Relaxed structures from a DFT study of the reaction Cl* + H* → HCl(g) (recombinative desorption) at neighbouring atoms of two dimers in one row (Si-Cl and Si-H) on otherwise clean Si(001)-2×1, with one Ga atom just under the site

They can include metastable forms and reference structures, such as a clean host or a free molecule. Learned potentials proposed many of the starting structures, and made any amorphous part.

A slab (ClGaH33Si111, net moment 1 μB), relaxed in r2SCAN+rVV10 with the first 64 atoms held:
146
Lattice="15.3748 0 0 0 15.3748 0 0 0 25" pbc="T T F"
H 1.922 0.789 6
H 5.766 0.789 6
H 9.609 0.789 6
H 13.453 0.789 6
H 1.922 3.055 6
H 5.766 3.055 6
H 9.609 3.055 6
H 13.453 3.055 6
H 1.922 4.633 6
H 5.766 4.633 6
H 9.609 4.633 6
H 13.453 4.633 6
H 1.922 6.899 6
H 5.766 6.899 6
H 9.609 6.899 6
H 13.453 6.899 6
H 1.922 8.476 6
H 5.766 8.476 6
H 9.609 8.476 6
H 13.453 8.476 6
H 1.922 10.742 6
H 5.766 10.742 6
H 9.609 10.742 6
H 13.453 10.742 6
H 1.922 12.32 6
H 5.766 12.32 6
H 9.609 12.32 6
H 13.453 12.32 6
H 1.922 14.586 6
H 5.766 14.586 6
H 9.609 14.586 6
H 13.453 14.586 6
Si 1.922 1.922 6.968
Si 5.766 1.922 6.968
Si 9.609 1.922 6.968
Si 13.453 1.922 6.968
Si 1.922 5.766 6.968
Si 5.766 5.766 6.968
Si 9.609 5.766 6.968
Si 13.453 5.766 6.968
Si 1.922 9.609 6.968
Si 5.766 9.609 6.968
Si 9.609 9.609 6.968
Si 13.453 9.609 6.968
Si 1.922 13.453 6.968
Si 5.766 13.453 6.968
Si 9.609 13.453 6.968
Si 13.453 13.453 6.968
Si 0 1.922 8.327
Si 3.844 1.922 8.327
Si 7.687 1.922 8.327
Si 11.531 1.922 8.327
Si 0 5.766 8.327
Si 3.844 5.766 8.327
Si 7.687 5.766 8.327
Si 11.531 5.766 8.327
Si 0 9.609 8.327
Si 3.844 9.609 8.327
Si 7.687 9.609 8.327
Si 11.531 9.609 8.327
Si 0 13.453 8.327
Si 3.844 13.453 8.327
Si 7.687 13.453 8.327
Si 11.531 13.453 8.327
Si 3.872 0.001 9.681
Si 7.635 -0.001 9.684
Si 15.333 0 9.669
Si 3.901 3.842 9.673
Si 7.667 3.848 9.692
Si 11.585 3.848 9.685
Si 15.356 3.844 9.682
Si 3.854 7.695 9.677
Si 7.635 7.681 9.709
Si 11.516 7.675 9.713
Si 15.31 7.691 9.671
Si 3.908 11.534 9.679
Si 7.666 11.529 9.685
Si 11.584 11.529 9.685
Si 15.364 11.533 9.683
Si 11.562 15.372 9.674
Si 1.905 0.003 10.936
Si 1.949 3.846 10.936
Si 1.885 7.697 10.932
Si 1.957 11.535 10.942
Si 9.604 15.335 10.933
Si 9.638 3.843 10.958
Si 9.564 7.62 11.04
Si 9.63 11.494 10.952
Si 5.745 0.008 11.14
Si 13.45 0 11.109
Si 5.775 3.859 11.13
Si 13.478 3.854 11.135
Si 5.719 7.701 11.131
Si 13.429 7.697 11.123
Si 5.787 11.545 11.141
Si 13.483 11.539 11.128
Si 9.609 1.894 12.226
Si 1.935 1.924 12.263
Si 1.889 5.773 12.251
Si 1.928 9.612 12.268
Si 9.602 9.588 12.306
Si 9.579 13.423 12.265
Si 1.933 13.46 12.265
Si 9.587 5.662 12.421
Si 5.768 1.938 12.535
Si 13.502 1.913 12.511
Si 5.684 5.783 12.515
Si 13.489 5.785 12.536
Si 5.761 9.624 12.546
Si 13.483 9.62 12.527
Si 13.486 13.467 12.523
Si 5.778 13.47 12.553
Si 11.474 1.953 13.726
Si 11.451 13.426 13.75
Si 0.126 1.813 13.798
Si 7.816 1.869 13.75
Si 3.748 2.041 13.802
Si 3.688 5.671 13.768
Si 11.501 5.796 13.811
Si 0.108 5.89 13.804
Si 0.115 9.506 13.801
Si 11.466 9.639 13.771
Si 3.741 9.727 13.808
Si 7.789 9.702 13.795
Si 3.747 13.361 13.8
Si 0.121 13.573 13.8
Si 7.81 13.565 13.8
Ga 7.559 5.953 13.963
Si 2.861 0.013 14.537
Si 10.475 0.014 14.521
Si 0.989 3.853 14.525
Si 2.841 7.703 14.535
Si 0.994 11.538 14.532
Si 8.524 3.934 14.567
Si 10.831 3.851 14.915
Si 10.822 7.73 14.928
Si 10.77 11.547 14.948
Si 8.372 11.627 14.997
Si 8.439 7.845 15.065
Si 8.269 0.049 15.226
Si 3.209 3.863 15.246
Si 0.636 0.007 15.269
Si 0.619 7.699 15.272
Si 3.215 11.546 15.255
H 7.869 11.591 16.398
Cl 7.825 8.017 17.05

A slab (GaH32Si111, net moment 1 μB), relaxed in r2SCAN+rVV10 with the first 64 atoms held:
144
Lattice="15.3748 0 0 0 15.3748 0 0 0 25" pbc="T T F"
H 1.922 0.789 6
H 5.766 0.789 6
H 9.609 0.789 6
H 13.453 0.789 6
H 1.922 3.055 6
H 5.766 3.055 6
H 9.609 3.055 6
H 13.453 3.055 6
H 1.922 4.633 6
H 5.766 4.633 6
H 9.609 4.633 6
H 13.453 4.633 6
H 1.922 6.899 6
H 5.766 6.899 6
H 9.609 6.899 6
H 13.453 6.899 6
H 1.922 8.476 6
H 5.766 8.476 6
H 9.609 8.476 6
H 13.453 8.476 6
H 1.922 10.742 6
H 5.766 10.742 6
H 9.609 10.742 6
H 13.453 10.742 6
H 1.922 12.32 6
H 5.766 12.32 6
H 9.609 12.32 6
H 13.453 12.32 6
H 1.922 14.586 6
H 5.766 14.586 6
H 9.609 14.586 6
H 13.453 14.586 6
Si 1.922 1.922 6.968
Si 5.766 1.922 6.968
Si 9.609 1.922 6.968
Si 13.453 1.922 6.968
Si 1.922 5.766 6.968
Si 5.766 5.766 6.968
Si 9.609 5.766 6.968
Si 13.453 5.766 6.968
Si 1.922 9.609 6.968
Si 5.766 9.609 6.968
Si 9.609 9.609 6.968
Si 13.453 9.609 6.968
Si 1.922 13.453 6.968
Si 5.766 13.453 6.968
Si 9.609 13.453 6.968
Si 13.453 13.453 6.968
Si 0 1.922 8.327
Si 3.844 1.922 8.327
Si 7.687 1.922 8.327
Si 11.531 1.922 8.327
Si 0 5.766 8.327
Si 3.844 5.766 8.327
Si 7.687 5.766 8.327
Si 11.531 5.766 8.327
Si 0 9.609 8.327
Si 3.844 9.609 8.327
Si 7.687 9.609 8.327
Si 11.531 9.609 8.327
Si 0 13.453 8.327
Si 3.844 13.453 8.327
Si 7.687 13.453 8.327
Si 11.531 13.453 8.327
Si 7.651 0 9.692
Si 11.578 -0.001 9.671
Si 3.882 3.839 9.67
Si 7.646 3.849 9.686
Si 11.549 3.85 9.704
Si 15.332 3.844 9.688
Si 3.875 7.691 9.687
Si 7.653 7.681 9.708
Si 11.565 7.683 9.682
Si 15.328 7.689 9.669
Si 3.896 11.53 9.676
Si 7.646 11.532 9.675
Si 11.576 11.536 9.689
Si 15.349 11.533 9.69
Si 3.879 15.371 9.688
Si 15.339 15.372 9.668
Si 9.628 0.007 10.938
Si 1.93 3.844 10.934
Si 1.9 7.693 10.934
Si 1.947 11.53 10.942
Si 9.601 11.548 10.932
Si 1.909 15.373 10.939
Si 9.584 3.9 10.984
Si 9.629 7.676 10.976
Si 5.753 3.845 11.12
Si 13.454 7.691 11.119
Si 5.772 11.515 11.133
Si 13.465 11.536 11.146
Si 13.464 15.366 11.111
Si 13.449 3.847 11.152
Si 5.748 7.68 11.152
Si 5.762 15.358 11.15
Si 9.621 9.63 12.247
Si 1.925 1.923 12.261
Si 9.632 1.945 12.251
Si 1.884 5.769 12.252
Si 1.931 9.609 12.27
Si 1.929 13.453 12.267
Si 9.615 13.465 12.277
Si 9.595 5.787 12.395
Si 5.743 1.921 12.528
Si 13.481 1.897 12.521
Si 5.684 5.747 12.532
Si 13.471 5.786 12.547
Si 13.472 9.606 12.533
Si 13.466 13.465 12.543
Si 5.784 9.604 12.56
Si 5.769 13.426 12.552
Si 7.784 1.874 13.749
Si 0.114 1.803 13.796
Si 11.464 1.796 13.76
Si 3.731 2.03 13.801
Si 3.682 5.648 13.773
Si 0.1 5.884 13.803
Si 11.491 5.927 13.841
Si 0.111 9.496 13.8
Si 11.449 9.533 13.771
Si 3.749 9.711 13.806
Si 7.836 9.679 13.785
Si 3.742 13.333 13.807
Si 7.787 13.27 13.824
Si 0.114 13.563 13.801
Si 11.444 13.574 13.803
Ga 7.584 5.704 13.963
Si 0.974 3.843 14.526
Si 2.845 7.686 14.531
Si 0.985 11.527 14.535
Si 10.556 11.546 14.526
Si 8.716 15.266 14.518
Si 2.864 15.367 14.533
Si 10.75 3.85 14.559
Si 8.678 7.664 14.61
Si 8.48 3.754 14.935
Si 10.935 7.753 15.248
Si 10.934 0.009 15.265
Si 3.194 3.847 15.254
Si 0.625 7.69 15.268
Si 3.207 11.522 15.262
Si 8.338 11.475 15.27
Si 0.642 15.372 15.262

A slab (GaH32Si111, net moment 1 μB), relaxed in r2SCAN+rVV10 with the first 64 atoms held:
144
Lattice="15.3748 0 0 0 15.3748 0 0 0 25" pbc="T T F"
H 1.922 0.789 6
H 5.766 0.789 6
H 9.609 0.789 6
H 13.453 0.789 6
H 1.922 3.055 6
H 5.766 3.055 6
H 9.609 3.055 6
H 13.453 3.055 6
H 1.922 4.633 6
H 5.766 4.633 6
H 9.609 4.633 6
H 13.453 4.633 6
H 1.922 6.899 6
H 5.766 6.899 6
H 9.609 6.899 6
H 13.453 6.899 6
H 1.922 8.476 6
H 5.766 8.476 6
H 9.609 8.476 6
H 13.453 8.476 6
H 1.922 10.742 6
H 5.766 10.742 6
H 9.609 10.742 6
H 13.453 10.742 6
H 1.922 12.32 6
H 5.766 12.32 6
H 9.609 12.32 6
H 13.453 12.32 6
H 1.922 14.586 6
H 5.766 14.586 6
H 9.609 14.586 6
H 13.453 14.586 6
Si 1.922 1.922 6.968
Si 5.766 1.922 6.968
Si 9.609 1.922 6.968
Si 13.453 1.922 6.968
Si 1.922 5.766 6.968
Si 5.766 5.766 6.968
Si 9.609 5.766 6.968
Si 13.453 5.766 6.968
Si 1.922 9.609 6.968
Si 5.766 9.609 6.968
Si 9.609 9.609 6.968
Si 13.453 9.609 6.968
Si 1.922 13.453 6.968
Si 5.766 13.453 6.968
Si 9.609 13.453 6.968
Si 13.453 13.453 6.968
Si 0 1.922 8.327
Si 3.844 1.922 8.327
Si 7.687 1.922 8.327
Si 11.531 1.922 8.327
Si 0 5.766 8.327
Si 3.844 5.766 8.327
Si 7.687 5.766 8.327
Si 11.531 5.766 8.327
Si 0 9.609 8.327
Si 3.844 9.609 8.327
Si 7.687 9.609 8.327
Si 11.531 9.609 8.327
Si 0 13.453 8.327
Si 3.844 13.453 8.327
Si 7.687 13.453 8.327
Si 11.531 13.453 8.327
Si 3.872 0 9.683
Si 7.634 0.001 9.684
Si 11.561 0.001 9.674
Si 15.334 -0.001 9.668
Si 3.896 3.84 9.674
Si 7.664 3.846 9.691
Si 11.575 3.848 9.69
Si 15.347 3.844 9.684
Si 3.855 7.694 9.678
Si 7.64 7.68 9.703
Si 11.536 7.677 9.697
Si 15.312 7.69 9.672
Si 3.908 11.532 9.682
Si 7.666 11.532 9.684
Si 11.582 11.531 9.688
Si 15.357 11.531 9.687
Si 1.905 0.001 10.937
Si 1.942 3.845 10.934
Si 1.886 7.695 10.934
Si 1.954 11.533 10.941
Si 9.601 15.359 10.933
Si 9.624 3.861 10.968
Si 9.587 7.639 11.003
Si 9.624 11.518 10.952
Si 5.747 0.002 11.144
Si 5.772 3.848 11.13
Si 13.468 3.858 11.143
Si 5.726 7.692 11.128
Si 13.435 7.691 11.127
Si 5.791 11.538 11.145
Si 13.475 11.528 11.141
Si 13.451 15.372 11.107
Si 9.604 1.912 12.245
Si 1.932 1.924 12.261
Si 1.882 5.77 12.252
Si 1.926 9.612 12.269
Si 9.645 9.598 12.279
Si 9.588 13.447 12.268
Si 1.933 13.456 12.265
Si 9.621 5.713 12.404
Si 5.767 1.929 12.546
Si 13.501 1.908 12.51
Si 5.671 5.774 12.511
Si 5.76 9.608 12.545
Si 13.464 9.606 12.546
Si 13.49 13.467 12.523
Si 13.464 5.784 12.553
Si 5.776 13.46 12.56
Si 11.479 1.953 13.737
Si 0.124 1.81 13.798
Si 7.804 1.816 13.787
Si 3.742 2.035 13.802
Si 3.68 5.661 13.77
Si 0.097 5.886 13.803
Si 11.479 5.869 13.845
Si 0.11 9.5 13.802
Si 11.445 9.538 13.794
Si 3.74 9.721 13.809
Si 7.799 9.657 13.786
Si 3.745 13.352 13.804
Si 11.461 13.44 13.756
Si 0.123 13.567 13.8
Si 7.81 13.566 13.807
Ga 7.55 5.841 13.955
Si 2.856 0.006 14.536
Si 10.479 0.016 14.538
Si 0.983 3.852 14.526
Si 2.84 7.695 14.533
Si 0.991 11.53 14.534
Si 8.576 3.86 14.555
Si 8.79 7.715 14.594
Si 10.87 3.868 14.911
Si 10.79 11.514 14.874
Si 8.48 11.593 14.861
Si 3.204 3.855 15.25
Si 11.016 7.726 15.248
Si 0.633 0.002 15.269
Si 8.27 0.015 15.267
Si 0.621 7.693 15.269
Si 3.214 11.538 15.261

A slab (GaH32Si111, net moment 1 μB), relaxed in r2SCAN+rVV10 with the first 64 atoms held:
144
Lattice="15.3748 0 0 0 15.3748 0 0 0 25" pbc="T T F"
H 1.922 0.789 6
H 5.766 0.789 6
H 9.609 0.789 6
H 13.453 0.789 6
H 1.922 3.055 6
H 5.766 3.055 6
H 9.609 3.055 6
H 13.453 3.055 6
H 1.922 4.633 6
H 5.766 4.633 6
H 9.609 4.633 6
H 13.453 4.633 6
H 1.922 6.899 6
H 5.766 6.899 6
H 9.609 6.899 6
H 13.453 6.899 6
H 1.922 8.476 6
H 5.766 8.476 6
H 9.609 8.476 6
H 13.453 8.476 6
H 1.922 10.742 6
H 5.766 10.742 6
H 9.609 10.742 6
H 13.453 10.742 6
H 1.922 12.32 6
H 5.766 12.32 6
H 9.609 12.32 6
H 13.453 12.32 6
H 1.922 14.586 6
H 5.766 14.586 6
H 9.609 14.586 6
H 13.453 14.586 6
Si 1.922 1.922 6.968
Si 5.766 1.922 6.968
Si 9.609 1.922 6.968
Si 13.453 1.922 6.968
Si 1.922 5.766 6.968
Si 5.766 5.766 6.968
Si 9.609 5.766 6.968
Si 13.453 5.766 6.968
Si 1.922 9.609 6.968
Si 5.766 9.609 6.968
Si 9.609 9.609 6.968
Si 13.453 9.609 6.968
Si 1.922 13.453 6.968
Si 5.766 13.453 6.968
Si 9.609 13.453 6.968
Si 13.453 13.453 6.968
Si 0 1.922 8.327
Si 3.844 1.922 8.327
Si 7.687 1.922 8.327
Si 11.531 1.922 8.327
Si 0 5.766 8.327
Si 3.844 5.766 8.327
Si 7.687 5.766 8.327
Si 11.531 5.766 8.327
Si 0 9.609 8.327
Si 3.844 9.609 8.327
Si 7.687 9.609 8.327
Si 11.531 9.609 8.327
Si 0 13.453 8.327
Si 3.844 13.453 8.327
Si 7.687 13.453 8.327
Si 11.531 13.453 8.327
Si 7.67 0 9.685
Si 11.597 0 9.679
Si 3.855 3.839 9.68
Si 7.625 3.849 9.694
Si 15.304 3.843 9.677
Si 11.528 3.85 9.697
Si 3.905 7.69 9.676
Si 7.674 7.681 9.701
Si 11.586 7.682 9.688
Si 15.359 7.689 9.68
Si 3.868 11.529 9.687
Si 7.625 11.532 9.683
Si 11.554 11.537 9.68
Si 15.32 11.533 9.677
Si 3.908 15.371 9.678
Si 15.366 15.373 9.678
Si 9.641 0.009 10.939
Si 1.883 3.838 10.933
Si 1.951 7.688 10.936
Si 1.897 11.526 10.938
Si 9.586 11.552 10.931
Si 1.957 15.372 10.938
Si 9.568 3.904 10.985
Si 9.645 7.678 10.974
Si 5.723 3.844 11.137
Si 13.42 3.848 11.136
Si 5.778 7.681 11.138
Si 13.484 7.69 11.132
Si 5.744 11.514 11.15
Si 13.435 11.537 11.127
Si 5.79 15.356 11.138
Si 13.492 15.368 11.125
Si 9.624 9.633 12.244
Si 1.923 1.919 12.264
Si 9.63 1.948 12.251
Si 1.885 5.761 12.251
Si 1.932 9.607 12.27
Si 1.926 13.449 12.261
Si 9.615 13.469 12.28
Si 9.596 5.793 12.395
Si 5.742 1.907 12.53
Si 13.478 1.912 12.521
Si 5.685 5.762 12.533
Si 13.471 5.773 12.545
Si 13.473 9.62 12.527
Si 13.465 13.453 12.539
Si 5.786 9.592 12.563
Si 5.769 13.436 12.557
Si 7.785 1.861 13.75
Si 3.731 1.807 13.809
Si 11.461 1.804 13.76
Si 0.11 2.025 13.799
Si 0.1 5.656 13.799
Si 3.682 5.872 13.774
Si 11.493 5.92 13.842
Si 3.749 9.494 13.811
Si 11.452 9.537 13.767
Si 0.111 9.718 13.796
Si 7.843 9.668 13.784
Si 0.112 13.342 13.797
Si 7.789 13.267 13.831
Si 3.734 13.548 13.801
Si 11.447 13.571 13.803
Ga 7.583 5.703 13.967
Si 2.835 3.838 14.529
Si 0.984 7.687 14.532
Si 2.845 11.519 14.535
Si 10.557 11.545 14.528
Si 8.729 15.258 14.52
Si 0.993 15.371 14.534
Si 10.734 3.852 14.562
Si 8.694 7.654 14.61
Si 8.463 3.746 14.944
Si 10.951 7.753 15.245
Si 10.947 0.009 15.266
Si 0.613 3.839 15.26
Si 3.203 7.675 15.257
Si 0.621 11.529 15.262
Si 8.34 11.466 15.271
Si 3.215 15.364 15.262

A slab (GaH32Si111, net moment 1 μB), relaxed in r2SCAN+rVV10 with the first 64 atoms held:
144
Lattice="15.3748 0 0 0 15.3748 0 0 0 25" pbc="T T F"
H 1.922 0.789 6
H 5.766 0.789 6
H 9.609 0.789 6
H 13.453 0.789 6
H 1.922 3.055 6
H 5.766 3.055 6
H 9.609 3.055 6
H 13.453 3.055 6
H 1.922 4.633 6
H 5.766 4.633 6
H 9.609 4.633 6
H 13.453 4.633 6
H 1.922 6.899 6
H 5.766 6.899 6
H 9.609 6.899 6
H 13.453 6.899 6
H 1.922 8.476 6
H 5.766 8.476 6
H 9.609 8.476 6
H 13.453 8.476 6
H 1.922 10.742 6
H 5.766 10.742 6
H 9.609 10.742 6
H 13.453 10.742 6
H 1.922 12.32 6
H 5.766 12.32 6
H 9.609 12.32 6
H 13.453 12.32 6
H 1.922 14.586 6
H 5.766 14.586 6
H 9.609 14.586 6
H 13.453 14.586 6
Si 1.922 1.922 6.968
Si 5.766 1.922 6.968
Si 9.609 1.922 6.968
Si 13.453 1.922 6.968
Si 1.922 5.766 6.968
Si 5.766 5.766 6.968
Si 9.609 5.766 6.968
Si 13.453 5.766 6.968
Si 1.922 9.609 6.968
Si 5.766 9.609 6.968
Si 9.609 9.609 6.968
Si 13.453 9.609 6.968
Si 1.922 13.453 6.968
Si 5.766 13.453 6.968
Si 9.609 13.453 6.968
Si 13.453 13.453 6.968
Si 0 1.922 8.327
Si 3.844 1.922 8.327
Si 7.687 1.922 8.327
Si 11.531 1.922 8.327
Si 0 5.766 8.327
Si 3.844 5.766 8.327
Si 7.687 5.766 8.327
Si 11.531 5.766 8.327
Si 0 9.609 8.327
Si 3.844 9.609 8.327
Si 7.687 9.609 8.327
Si 11.531 9.609 8.327
Si 0 13.453 8.327
Si 3.844 13.453 8.327
Si 7.687 13.453 8.327
Si 11.531 13.453 8.327
Si 3.866 0.002 9.686
Si 7.625 -0.001 9.681
Si 15.32 -0.001 9.678
Si 3.903 3.841 9.675
Si 11.586 3.848 9.69
Si 15.357 3.841 9.681
Si 7.675 3.85 9.7
Si 3.854 7.692 9.679
Si 7.626 7.682 9.694
Si 11.529 7.681 9.697
Si 15.304 7.688 9.677
Si 3.906 11.534 9.677
Si 7.671 11.53 9.684
Si 11.599 11.532 9.68
Si 15.366 11.534 9.679
Si 11.555 15.369 9.681
Si 1.897 0.004 10.941
Si 1.949 3.843 10.935
Si 1.883 7.693 10.933
Si 1.957 11.536 10.94
Si 9.643 11.52 10.938
Si 9.585 15.354 10.93
Si 9.645 3.852 10.975
Si 9.569 7.626 10.984
Si 5.742 0.017 11.146
Si 13.483 3.838 11.137
Si 5.778 3.853 11.134
Si 5.723 7.686 11.136
Si 13.42 7.683 11.137
Si 5.79 11.547 11.133
Si 13.492 11.541 11.129
Si 13.436 15.37 11.131
Si 9.619 1.897 12.244
Si 1.931 1.926 12.27
Si 1.885 5.77 12.252
Si 1.924 9.612 12.264
Si 9.631 9.581 12.25
Si 9.615 13.436 12.277
Si 1.931 13.457 12.267
Si 9.595 5.738 12.396
Si 13.471 1.909 12.538
Si 5.685 5.769 12.531
Si 13.471 5.758 12.547
Si 5.741 9.623 12.529
Si 13.48 9.62 12.523
Si 5.768 13.466 12.548
Si 13.466 13.456 12.547
Si 5.783 1.942 12.555
Si 7.784 9.667 13.747
Si 0.115 1.812 13.803
Si 7.834 1.862 13.78
Si 3.751 2.045 13.804
Si 11.443 1.989 13.773
Si 11.492 5.611 13.842
Si 3.683 5.66 13.773
Si 0.101 5.874 13.801
Si 0.112 9.507 13.799
Si 3.732 9.725 13.808
Si 11.462 9.729 13.761
Si 11.442 13.343 13.807
Si 3.744 13.356 13.804
Si 0.118 13.565 13.805
Si 7.783 13.632 13.822
Ga 7.582 5.825 13.966
Si 2.872 0.015 14.538
Si 0.989 3.844 14.535
Si 2.835 7.694 14.528
Si 0.997 11.535 14.537
Si 8.726 11.645 14.518
Si 10.528 15.361 14.531
Si 8.688 3.872 14.612
Si 10.735 7.681 14.562
Si 8.463 7.783 14.938
Si 10.945 3.778 15.245
Si 0.649 0.003 15.263
Si 8.306 0.059 15.269
Si 3.211 3.858 15.258
Si 0.615 7.692 15.261
Si 3.22 11.541 15.265
Si 10.943 11.524 15.262
